Relaxed structures: Fm-3m RbF(100) on P4mm BaTiO3(100)

1 cell of RbF(100) on 1 of BaTiO3(100), with [01-1] along [010]; the film is strained by +2.2% and +0.6% in the plane and −0.3% along its normal. The learned potential PET-MAD placed the film on the substrate, for up to three pairs of terminations. DFT then relaxed up to 6 Å on each side of the interface, with the rest of the substrate held and the rest of the film rigid, and the same atoms of each slab alone.

The interface (5 Ba, 7 F, 15 O, 7 Rb and 5 Ti atoms), relaxed in r2SCAN+rVV10:
39
Lattice="3.9762 0 0 0 4.0379 0 0 0 50.4" pbc="T T F"
Ba 0.01 0.02 6.919
O 1.981 1.968 6.874
O 3.968 1.98 8.784
Ti 2.004 2.074 8.767
O 1.986 3.969 8.777
Ba 0.004 0.014 10.824
O 1.986 1.972 10.814
O 0 1.974 12.784
Ti 1.988 2.087 12.784
O 1.988 3.953 12.784
Ba 0 0.013 14.773
O 1.988 1.974 14.773
O 0 1.974 16.761
Ti 1.988 2.087 16.761
O 1.988 3.953 16.761
Ba 0 0.013 18.749
O 1.988 1.974 18.749
O 0.041 1.972 20.734
Ti 1.927 2.097 20.728
O 2.001 3.944 20.733
O 2.011 1.969 22.727
Ba 3.954 0.015 22.756
O 0.066 1.959 24.706
Ti 1.909 2.104 24.658
O 2.011 3.921 24.702
F 2.02 1.961 26.713
Rb 0.002 4.016 26.794
Rb 2.007 1.984 29.573
F 0.019 4.003 29.613
F 2.015 1.98 32.366
Rb 0.027 3.999 32.366
Rb 2.015 1.98 35.151
F 0.027 3.999 35.151
F 2.015 1.98 37.937
Rb 0.027 3.999 37.937
Rb 2.025 1.989 40.72
F 0.025 4.002 40.75
F 2.015 1.979 43.461
Rb 0.027 4 43.511

The strained slab of Fm-3m RbF(100) alone (7 F and 7 Rb atoms), relaxed in r2SCAN+rVV10:
14
Lattice="3.9762 0 0 0 4.0379 0 0 0 30.24" pbc="T T F"
F 2.004 1.986 6.814
Rb 0.016 4.005 6.76
F 0.018 4.007 9.521
Rb 2.008 1.986 9.558
F 2.02 1.978 12.335
Rb 0.032 3.997 12.335
Rb 2.02 1.978 15.121
F 0.032 3.997 15.121
F 2.02 1.978 17.906
Rb 0.032 3.997 17.906
Rb 2.03 1.986 20.69
F 0.03 4 20.72
F 2.02 1.977 23.43
Rb 0.032 3.997 23.48

The interface (5 Ba, 7 F, 15 O, 7 Rb and 5 Ti atoms), relaxed in r2SCAN+rVV10:
39
Lattice="3.9762 0 0 0 4.0379 0 0 0 51.2" pbc="T T F"
O 0.096 1.929 6.893
O 2.035 3.887 6.914
Ti 1.912 2.096 7.025
Ba 3.957 0.009 8.825
O 2.011 1.966 8.905
O 0.048 1.962 10.892
Ti 1.919 2.101 10.91
O 2.007 3.935 10.895
Ba 0 0.013 12.878
O 1.988 1.974 12.878
O 0 1.974 14.866
Ti 1.988 2.087 14.866
O 1.988 3.953 14.866
Ba 0 0.013 16.854
O 1.988 1.974 16.854
O 0 1.974 18.842
Ti 1.988 2.087 18.842
O 1.988 3.953 18.842
Ba 3.975 0.011 20.807
O 1.989 1.973 20.821
O 0.005 1.985 22.837
O 1.989 3.968 22.841
Ti 1.978 2.075 22.853
Ba 3.972 0.009 24.719
O 1.991 1.974 24.77
F 3.969 0 27.51
Rb 1.981 2.019 27.562
Rb 3.97 4.034 30.338
F 1.982 2.015 30.358
Rb 1.983 2.012 33.127
F 3.971 4.031 33.127
F 1.983 2.012 35.913
Rb 3.971 4.031 35.913
Rb 1.983 2.012 38.698
F 3.971 4.031 38.698
Rb 0.004 0.002 41.482
F 1.981 2.015 41.512
F 3.97 4.03 44.222
Rb 1.983 2.013 44.272
